Relaxed structures from a DFT study of atomic H adsorbed on Al/Sc-terminated Al3Sc(111) precovered with 6.9 H per nm²

They can include metastable forms and reference structures, such as a clean host or a free molecule. Learned potentials proposed many of the starting structures, and made any amorphous part.

A slab (Al84H15Sc28), relaxed in rev-vdW-DF2 with the first 56 atoms held:
127
Lattice="15.3199 0 0 -7.66 13.2674 0 0 0 22.5" pbc="T T F"
Sc 0 0 6
Al 7.66 0 6
Al 2.736 0.948 6
Al 10.396 0.948 6
Sc 5.471 1.895 6
Al 13.131 1.895 6
Al 0.547 2.843 6
Al 8.207 2.843 6
Al 3.283 3.791 6
Sc 10.943 3.791 6
Al -1.641 4.738 6
Al 6.019 4.738 6
Sc 1.094 5.686 6
Al 8.754 5.686 6
Al -3.83 6.634 6
Al 3.83 6.634 6
Al -1.094 7.581 6
Sc 6.566 7.581 6
Al 1.641 8.529 6
Al 9.301 8.529 6
Sc -3.283 9.477 6
Al 4.377 9.477 6
Al -0.547 10.424 6
Al 7.113 10.424 6
Al -5.471 11.372 6
Sc 2.189 11.372 6
Al -2.736 12.32 6
Al 4.924 12.32 6
Al 6.019 0.316 8.364
Al 13.678 0.316 8.364
Al 1.094 1.264 8.364
Sc 8.754 1.264 8.364
Al 3.83 2.211 8.364
Al 11.49 2.211 8.364
Sc -1.094 3.159 8.364
Al 6.566 3.159 8.364
Al 1.641 4.107 8.364
Al 9.301 4.107 8.364
Sc 4.377 5.054 8.364
Al 12.037 5.054 8.364
Al -0.547 6.002 8.364
Al 7.113 6.002 8.364
Al 2.189 6.95 8.364
Sc 9.848 6.95 8.364
Al -2.736 7.897 8.364
Al 4.924 7.897 8.364
Sc 0 8.845 8.364
Al 7.66 8.845 8.364
Al -4.924 9.793 8.364
Al 2.736 9.793 8.364
Al -2.189 10.74 8.364
Sc 5.471 10.74 8.364
Al 0.547 11.688 8.364
Al 8.207 11.688 8.364
Sc -4.377 12.636 8.364
Al 3.283 12.636 8.364
Al 4.388 0.646 10.737
Sc 12.045 0.625 10.722
Al 7.099 1.581 10.74
Sc 2.198 2.522 10.727
Al 12.575 3.471 10.735
Al 0.023 4.438 10.733
Sc 7.661 4.417 10.724
Sc -2.185 6.308 10.721
Al 5.485 6.338 10.74
Al 8.212 7.261 10.736
Al -4.364 8.221 10.735
Sc 3.28 8.215 10.728
Al -1.67 9.163 10.729
Al 1.094 10.109 10.736
Sc 8.754 10.101 10.725
Sc -1.093 12.001 10.727
Al -6.043 12.952 10.735
Al -0.532 1.596 10.768
Al 9.864 2.511 10.771
Al 4.906 3.496 10.774
Al 2.741 5.388 10.767
Al 10.417 5.36 10.769
Al 0.526 7.281 10.766
Al 6.031 9.175 10.777
Al 3.832 11.04 10.774
Al -3.847 11.097 10.805
Al 6.552 12.004 10.776
Al 1.63 12.949 10.78
Sc 0.001 0.035 13.132
Sc 5.461 1.936 13.131
Al 13.18 1.92 13.122
Al 8.233 2.769 13.131
Sc 10.972 3.768 13.141
Al -1.587 4.671 13.133
Al 5.966 4.77 13.13
Sc 1.078 5.727 13.123
Al 8.807 5.683 13.105
Sc 6.625 7.568 13.13
Al 1.575 8.528 13.123
Al 9.355 8.455 13.141
Sc -3.302 9.498 13.12
Al -0.562 10.345 13.136
Sc 2.148 11.321 13.134
Al 7.644 0.021 13.215
Al 2.775 0.853 13.173
Al 10.389 0.882 13.187
Al 0.579 2.893 13.174
Al 3.246 3.85 13.19
Al 3.867 6.633 13.202
Al -3.816 6.657 13.187
Al -1.15 7.602 13.172
Al 4.423 9.463 13.206
Al 7.098 10.464 13.207
Al -5.51 11.391 13.174
Al 4.897 12.276 13.197
Al -2.722 12.362 13.177
H 13.575 0.43 14.148
H 1.213 1.36 14.147
H 3.683 2.233 14.138
H 6.631 3.323 14.129
H 9.169 4.097 14.137
H 12.204 5.087 14.149
H 7.223 5.858 14.133
H -0.683 6.023 14.143
H 2.184 7.12 14.15
H 7.854 8.869 14.148
H 2.689 9.621 14.147
H -5.057 9.815 14.139
H -2.12 10.842 14.14
H 11.613 2.096 14.153
H 0.379 11.593 14.158
